Relaxed crystal structures

Ge15TaTe8Se8 (P1), relaxed in r2SCAN:
{"group": "P1", "cell": {"a": 9.559, "b": 9.153, "c": 10.666, "alpha": 114.4, "beta": 90.53, "gamma": 102.13}, "sites": [["Ta", "1a", 0.7089, 0.0761, 0.0927], ["Ge", "1a", 0.1393, 0.1715, 0.2859], ["Ge", "1a", 0.1868, 0.0534, 0.5871], ["Ge", "1a", 0.6326, 0.1698, 0.7793], ["Ge", "1a", 0.5602, 0.3079, 0.4638], ["Ge", "1a", 0.0042, 0.4149, 0.6589], ["Ge", "1a", 0.0639, 0.3008, 0.9603], ["Ge", "1a", 0.5114, 0.4233, 0.1582], ["Ge", "1a", 0.4339, 0.5547, 0.8383], ["Ge", "1a", 0.8743, 0.657, 0.032], ["Ge", "1a", 0.9383, 0.5563, 0.3379], ["Ge", "1a", 0.3825, 0.6674, 0.5305], ["Ge", "1a", 0.3097, 0.8055, 0.2113], ["Ge", "1a", 0.7572, 0.9158, 0.4056], ["Ge", "1a", 0.8116, 0.8069, 0.7118], ["Ge", "1a", 0.2542, 0.9112, 0.906], ["Te", "1a", 0, 0.021, 0.0137], ["Te", "1a", 0.508, 0.0177, 0.5053], ["Te", "1a", 0.8844, 0.2633, 0.3697], ["Te", "1a", 0.3835, 0.2696, 0.8831], ["Te", "1a", 0.7587, 0.5189, 0.7578], ["Te", "1a", 0.2598, 0.521, 0.2577], ["Te", "1a", 0.6394, 0.7828, 0.1311], ["Te", "1a", 0.1331, 0.7668, 0.6319], ["Se", "1a", 0.4766, 0.1616, 0.1967], ["Se", "1a", 0.9558, 0.1504, 0.6991], ["Se", "1a", 0.3308, 0.3983, 0.5692], ["Se", "1a", 0.8269, 0.375, 0.0769], ["Se", "1a", 0.2018, 0.6453, 0.9436], ["Se", "1a", 0.7073, 0.6529, 0.4487], ["Se", "1a", 0.083, 0.9035, 0.3238], ["Se", "1a", 0.5939, 0.9178, 0.8353]]}

Ge15TcTe8Se8 (P1), relaxed in r2SCAN:
{"group": "P1", "cell": {"a": 9.193, "b": 9.154, "c": 11.5, "alpha": 116.08, "beta": 93.91, "gamma": 105.06}, "sites": [["Tc", "1a", 0.7073, 0.0666, 0.0832], ["Ge", "1a", 0.1543, 0.1846, 0.2994], ["Ge", "1a", 0.1989, 0.0628, 0.6069], ["Ge", "1a", 0.6514, 0.1787, 0.8023], ["Ge", "1a", 0.5802, 0.3138, 0.4782], ["Ge", "1a", 0.0301, 0.4313, 0.6728], ["Ge", "1a", 0.0722, 0.3102, 0.9836], ["Ge", "1a", 0.5276, 0.4325, 0.1739], ["Ge", "1a", 0.452, 0.5621, 0.8586], ["Ge", "1a", 0.9045, 0.6839, 0.0531], ["Ge", "1a", 0.9483, 0.5635, 0.3571], ["Ge", "1a", 0.3934, 0.6696, 0.5418], ["Ge", "1a", 0.3279, 0.8171, 0.2302], ["Ge", "1a", 0.7778, 0.9324, 0.4235], ["Ge", "1a", 0.8249, 0.8128, 0.732], ["Ge", "1a", 0.2818, 0.9323, 0.9288], ["Te", "1a", 0, -0.0012, -0.0077], ["Te", "1a", 0.5083, 0.0041, 0.488], ["Te", "1a", 0.8789, 0.2483, 0.355], ["Te", "1a", 0.3793, 0.25, 0.8648], ["Te", "1a", 0.7573, 0.5016, 0.7369], ["Te", "1a", 0.2575, 0.5051, 0.2425], ["Te", "1a", 0.6358, 0.7569, 0.1118], ["Te", "1a", 0.1292, 0.7509, 0.6134], ["Se", "1a", 0.4515, 0.128, 0.1645], ["Se", "1a", 0.9491, 0.1289, 0.6694], ["Se", "1a", 0.3225, 0.3772, 0.5412], ["Se", "1a", 0.8157, 0.3606, 0.0473], ["Se", "1a", 0.1996, 0.6269, 0.9198], ["Se", "1a", 0.698, 0.6296, 0.4196], ["Se", "1a", 0.075, 0.8791, 0.2926], ["Se", "1a", 0.5808, 0.8901, 0.8125]]}

PdGe15Te8Se8 (P1), relaxed in r2SCAN:
{"group": "P1", "cell": {"a": 9.121, "b": 9.113, "c": 11.603, "alpha": 116.62, "beta": 94.17, "gamma": 104.98}, "sites": [["Pd", "1a", 0.7215, 0.0576, 0.0986], ["Ge", "1a", 0.1635, 0.1841, 0.3035], ["Ge", "1a", 0.2073, 0.0637, 0.6073], ["Ge", "1a", 0.6598, 0.1812, 0.8049], ["Ge", "1a", 0.5862, 0.3133, 0.4811], ["Ge", "1a", 0.0351, 0.4312, 0.6719], ["Ge", "1a", 0.082, 0.3134, 0.9861], ["Ge", "1a", 0.5371, 0.4308, 0.1739], ["Ge", "1a", 0.4604, 0.5659, 0.8603], ["Ge", "1a", 0.9075, 0.674, 0.0543], ["Ge", "1a", 0.9578, 0.5602, 0.3578], ["Ge", "1a", 0.4093, 0.6827, 0.5575], ["Ge", "1a", 0.3358, 0.8142, 0.2326], ["Ge", "1a", 0.7865, 0.9309, 0.4244], ["Ge", "1a", 0.8303, 0.8161, 0.7355], ["Ge", "1a", 0.2838, 0.9376, 0.9343], ["Te", "1a", -0.0035, 0.0055, -0.0035], ["Te", "1a", 0.5148, 0.0019, 0.4891], ["Te", "1a", 0.8865, 0.2447, 0.3559], ["Te", "1a", 0.3865, 0.2526, 0.8646], ["Te", "1a", 0.763, 0.503, 0.7386], ["Te", "1a", 0.2651, 0.5025, 0.2424], ["Te", "1a", 0.6417, 0.7569, 0.1133], ["Te", "1a", 0.1365, 0.7521, 0.6152], ["Se", "1a", 0.468, 0.1257, 0.1613], ["Se", "1a", 0.9558, 0.1294, 0.6688], ["Se", "1a", 0.3299, 0.3791, 0.5459], ["Se", "1a", 0.8238, 0.3668, 0.0485], ["Se", "1a", 0.206, 0.6314, 0.9189], ["Se", "1a", 0.7049, 0.625, 0.4177], ["Se", "1a", 0.0803, 0.8757, 0.2941], ["Se", "1a", 0.5837, 0.889, 0.8125]]}

RhGe15Te8Se8 (P1), relaxed in r2SCAN:
{"group": "P1", "cell": {"a": 9.456, "b": 9.371, "c": 11.114, "alpha": 117.73, "beta": 85.72, "gamma": 110.3}, "sites": [["Rh", "1a", 0.7237, 0.0685, 0.0991], ["Ge", "1a", 0.1597, 0.1885, 0.3144], ["Ge", "1a", 0.2322, 0.0618, 0.6078], ["Ge", "1a", 0.6817, 0.1734, 0.8003], ["Ge", "1a", 0.611, 0.3111, 0.4817], ["Ge", "1a", 0.0486, 0.43, 0.6756], ["Ge", "1a", 0.1095, 0.3149, 0.9811], ["Ge", "1a", 0.5632, 0.4128, 0.1634], ["Ge", "1a", 0.483, 0.5647, 0.857], ["Ge", "1a", 0.944, 0.7109, 0.0517], ["Ge", "1a", 0.9861, 0.5619, 0.3548], ["Ge", "1a", 0.4319, 0.6747, 0.5423], ["Ge", "1a", 0.357, 0.8149, 0.2288], ["Ge", "1a", 0.7979, 0.9257, 0.424], ["Ge", "1a", 0.8553, 0.806, 0.7263], ["Ge", "1a", 0.3194, 0.9351, 0.9214], ["Te", "1a", -0.0277, 0.0016, 0], ["Te", "1a", 0.4945, 0.0032, 0.496], ["Te", "1a", 0.8695, 0.2495, 0.3596], ["Te", "1a", 0.3701, 0.2562, 0.8742], ["Te", "1a", 0.7428, 0.5005, 0.746], ["Te", "1a", 0.25, 0.5071, 0.2437], ["Te", "1a", 0.6233, 0.7773, 0.1178], ["Te", "1a", 0.12, 0.7534, 0.6228], ["Se", "1a", 0.471, 0.1197, 0.1617], ["Se", "1a", 0.9251, 0.1265, 0.6793], ["Se", "1a", 0.295, 0.3797, 0.5563], ["Se", "1a", 0.7937, 0.3318, 0.0531], ["Se", "1a", 0.1766, 0.637, 0.9317], ["Se", "1a", 0.6784, 0.6267, 0.4284], ["Se", "1a", 0.0514, 0.891, 0.3067], ["Se", "1a", 0.5524, 0.875, 0.8014]]}

HfGe15Te8Se8 (P1), relaxed in r2SCAN:
{"group": "P1", "cell": {"a": 9.282, "b": 9.412, "c": 11.572, "alpha": 116.62, "beta": 95.11, "gamma": 101.63}, "sites": [["Hf", "1a", 0.7057, 0.0656, 0.0797], ["Ge", "1a", 0.1604, 0.1791, 0.2963], ["Ge", "1a", 0.1177, 0.173, 0.6563], ["Ge", "1a", 0.6614, 0.1923, 0.8069], ["Ge", "1a", 0.5907, 0.2864, 0.4867], ["Ge", "1a", 0.0629, 0.4613, 0.6949], ["Ge", "1a", 0.1072, 0.3834, 0.918], ["Ge", "1a", 0.5385, 0.4127, 0.1605], ["Ge", "1a", 0.4843, 0.6091, 0.8662], ["Ge", "1a", 0.9308, 0.7344, 0.0567], ["Ge", "1a", 0.9708, 0.5555, 0.3606], ["Ge", "1a", 0.404, 0.6307, 0.5018], ["Ge", "1a", 0.3179, 0.8063, 0.2408], ["Ge", "1a", 0.7411, 0.8907, 0.4391], ["Ge", "1a", 0.8539, 0.7796, 0.7144], ["Ge", "1a", 0.3144, 0.9716, 0.9135], ["Te", "1a", -0.0197, -0.017, -0.0121], ["Te", "1a", 0.4844, -0.0069, 0.4963], ["Te", "1a", 0.8908, 0.25, 0.3545], ["Te", "1a", 0.3496, 0.2582, 0.8645], ["Te", "1a", 0.7649, 0.4498, 0.75], ["Te", "1a", 0.2311, 0.5097, 0.2527], ["Te", "1a", 0.6502, 0.7722, 0.1213], ["Te", "1a", 0.1141, 0.758, 0.6206], ["Se", "1a", 0.4622, 0.1382, 0.1662], ["Se", "1a", 0.8649, 0.0449, 0.6969], ["Se", "1a", 0.3397, 0.3701, 0.5301], ["Se", "1a", 0.775, 0.3391, 0.0604], ["Se", "1a", 0.2219, 0.6589, 0.9252], ["Se", "1a", 0.6565, 0.6015, 0.4185], ["Se", "1a", 0.0834, 0.9016, 0.2982], ["Se", "1a", 0.5498, 0.8813, 0.8361]]}

PtGe15Te8Se8 (P1), relaxed in r2SCAN:
{"group": "P1", "cell": {"a": 9.134, "b": 9.349, "c": 11.516, "alpha": 117.74, "beta": 92.16, "gamma": 105.43}, "sites": [["Pt", "1a", 0.7054, 0.0532, 0.0948], ["Ge", "1a", 0.1481, 0.181, 0.296], ["Ge", "1a", 0.2013, 0.058, 0.6049], ["Ge", "1a", 0.6506, 0.178, 0.8134], ["Ge", "1a", 0.5853, 0.3132, 0.4779], ["Ge", "1a", 0.0415, 0.4335, 0.6751], ["Ge", "1a", 0.0727, 0.3158, 0.9868], ["Ge", "1a", 0.5385, 0.4563, 0.177], ["Ge", "1a", 0.461, 0.5491, 0.8607], ["Ge", "1a", 0.9086, 0.6864, 0.049], ["Ge", "1a", 0.9419, 0.5627, 0.3503], ["Ge", "1a", 0.3685, 0.6478, 0.5266], ["Ge", "1a", 0.345, 0.8392, 0.2293], ["Ge", "1a", 0.7884, 0.9428, 0.4259], ["Ge", "1a", 0.8132, 0.8071, 0.7344], ["Ge", "1a", 0.2934, 0.9205, 0.9311], ["Te", "1a", -0.0359, 0.0192, 0], ["Te", "1a", 0.5132, 0.017, 0.4898], ["Te", "1a", 0.8606, 0.2456, 0.344], ["Te", "1a", 0.3756, 0.2465, 0.8659], ["Te", "1a", 0.7541, 0.5075, 0.7386], ["Te", "1a", 0.2627, 0.5174, 0.2494], ["Te", "1a", 0.6258, 0.7307, 0.1187], ["Te", "1a", 0.1109, 0.7517, 0.6132], ["Se", "1a", 0.4561, 0.1009, 0.1662], ["Se", "1a", 0.9549, 0.1412, 0.673], ["Se", "1a", 0.2997, 0.377, 0.5399], ["Se", "1a", 0.8302, 0.4, 0.0482], ["Se", "1a", 0.2004, 0.6246, 0.9164], ["Se", "1a", 0.6987, 0.6456, 0.4193], ["Se", "1a", 0.0764, 0.8911, 0.2933], ["Se", "1a", 0.5725, 0.9174, 0.8563]]}

PtGe15Te8Se8 (P1), relaxed in r2SCANh:
{"group": "P1", "cell": {"a": 9.124, "b": 9.332, "c": 11.58, "alpha": 117.93, "beta": 92.6, "gamma": 105.06}, "sites": [["Pt", "1a", 0.7037, 0.0538, 0.0943], ["Ge", "1a", 0.1457, 0.1824, 0.2968], ["Ge", "1a", 0.2016, 0.0583, 0.6045], ["Ge", "1a", 0.6488, 0.1758, 0.8133], ["Ge", "1a", 0.5856, 0.3158, 0.478], ["Ge", "1a", 0.0414, 0.4335, 0.6736], ["Ge", "1a", 0.0715, 0.3165, 0.9883], ["Ge", "1a", 0.5385, 0.4563, 0.1782], ["Ge", "1a", 0.4607, 0.548, 0.8608], ["Ge", "1a", 0.907, 0.6867, 0.0492], ["Ge", "1a", 0.9403, 0.5635, 0.3498], ["Ge", "1a", 0.3631, 0.6482, 0.5271], ["Ge", "1a", 0.3447, 0.8401, 0.2279], ["Ge", "1a", 0.7897, 0.9446, 0.4252], ["Ge", "1a", 0.8094, 0.8084, 0.7367], ["Ge", "1a", 0.2921, 0.9178, 0.9308], ["Te", "1a", -0.0385, 0.0203, 0], ["Te", "1a", 0.515, 0.0187, 0.4869], ["Te", "1a", 0.8587, 0.2466, 0.343], ["Te", "1a", 0.3762, 0.2452, 0.864], ["Te", "1a", 0.7542, 0.5085, 0.7375], ["Te", "1a", 0.2639, 0.5174, 0.2492], ["Te", "1a", 0.6249, 0.7269, 0.1177], ["Te", "1a", 0.1091, 0.7508, 0.6108], ["Se", "1a", 0.4541, 0.0974, 0.1646], ["Se", "1a", 0.9576, 0.1417, 0.6704], ["Se", "1a", 0.2969, 0.3778, 0.539], ["Se", "1a", 0.8308, 0.3998, 0.046], ["Se", "1a", 0.201, 0.623, 0.9142], ["Se", "1a", 0.7005, 0.6469, 0.4169], ["Se", "1a", 0.0769, 0.8913, 0.2911], ["Se", "1a", 0.5715, 0.9168, 0.8568]]}

Ge15RuTe8Se8 (P1), relaxed in r2SCAN:
{"group": "P1", "cell": {"a": 9.42, "b": 9.426, "c": 11.028, "alpha": 117.31, "beta": 86.3, "gamma": 110.69}, "sites": [["Ru", "1a", 0.7121, 0.0645, 0.091], ["Ge", "1a", 0.1459, 0.1761, 0.3064], ["Ge", "1a", 0.2218, 0.0541, 0.6043], ["Ge", "1a", 0.6742, 0.1742, 0.8033], ["Ge", "1a", 0.5982, 0.3051, 0.4777], ["Ge", "1a", 0.0424, 0.4329, 0.6826], ["Ge", "1a", 0.1004, 0.3025, 0.9761], ["Ge", "1a", 0.5519, 0.4106, 0.1599], ["Ge", "1a", 0.4737, 0.5597, 0.8548], ["Ge", "1a", 0.9332, 0.7003, 0.0494], ["Ge", "1a", 0.979, 0.5581, 0.3529], ["Ge", "1a", 0.4187, 0.6523, 0.5243], ["Ge", "1a", 0.3505, 0.8108, 0.2291], ["Ge", "1a", 0.7885, 0.9239, 0.4215], ["Ge", "1a", 0.8457, 0.8014, 0.7214], ["Ge", "1a", 0.3145, 0.939, 0.9246], ["Te", "1a", -0.0372, 0.0024, -0.0011], ["Te", "1a", 0.488, 0.0051, 0.499], ["Te", "1a", 0.8538, 0.2406, 0.3469], ["Te", "1a", 0.363, 0.2549, 0.875], ["Te", "1a", 0.7362, 0.5, 0.745], ["Te", "1a", 0.2473, 0.509, 0.2513], ["Te", "1a", 0.6166, 0.7806, 0.118], ["Te", "1a", 0.1115, 0.752, 0.6245], ["Se", "1a", 0.4599, 0.1272, 0.1683], ["Se", "1a", 0.921, 0.1327, 0.6864], ["Se", "1a", 0.2878, 0.3758, 0.551], ["Se", "1a", 0.7881, 0.3471, 0.058], ["Se", "1a", 0.1716, 0.6379, 0.9349], ["Se", "1a", 0.669, 0.6261, 0.4264], ["Se", "1a", 0.041, 0.8866, 0.3085], ["Se", "1a", 0.5651, 0.9057, 0.8417]]}

AuGe15Te8Se8 (P1), relaxed in r2SCAN:
{"group": "P1", "cell": {"a": 9.171, "b": 9.15, "c": 11.92, "alpha": 116.78, "beta": 95.65, "gamma": 104.1}, "sites": [["Au", "1a", 0.6725, 0.0541, 0.1651], ["Ge", "1a", 0.1602, 0.186, 0.2997], ["Ge", "1a", 0.2036, 0.0629, 0.606], ["Ge", "1a", 0.658, 0.1783, 0.7953], ["Ge", "1a", 0.5848, 0.3136, 0.4796], ["Ge", "1a", 0.0332, 0.4311, 0.677], ["Ge", "1a", 0.078, 0.3097, 0.978], ["Ge", "1a", 0.5254, 0.4271, 0.1748], ["Ge", "1a", 0.453, 0.5625, 0.8604], ["Ge", "1a", 0.9069, 0.6715, 0.0445], ["Ge", "1a", 0.9552, 0.5634, 0.3593], ["Ge", "1a", 0.4135, 0.6848, 0.5478], ["Ge", "1a", 0.3268, 0.8141, 0.2276], ["Ge", "1a", 0.7793, 0.9274, 0.4226], ["Ge", "1a", 0.831, 0.8135, 0.7294], ["Ge", "1a", 0.2758, 0.935, 0.9302], ["Te", "1a", 0.0018, 0.0008, -0.0169], ["Te", "1a", 0.5102, 0.001, 0.4821], ["Te", "1a", 0.9019, 0.267, 0.375], ["Te", "1a", 0.3854, 0.2462, 0.8571], ["Te", "1a", 0.762, 0.502, 0.7341], ["Te", "1a", 0.2552, 0.5029, 0.232], ["Te", "1a", 0.637, 0.7292, 0.1045], ["Te", "1a", 0.1402, 0.7548, 0.6096], ["Se", "1a", 0.4272, 0.1312, 0.1656], ["Se", "1a", 0.9507, 0.125, 0.6644], ["Se", "1a", 0.3357, 0.3802, 0.5368], ["Se", "1a", 0.8277, 0.369, 0.0332], ["Se", "1a", 0.2038, 0.6301, 0.9225], ["Se", "1a", 0.6993, 0.6266, 0.4165], ["Se", "1a", 0.0784, 0.8776, 0.2864], ["Se", "1a", 0.5815, 0.8769, 0.7859]]}
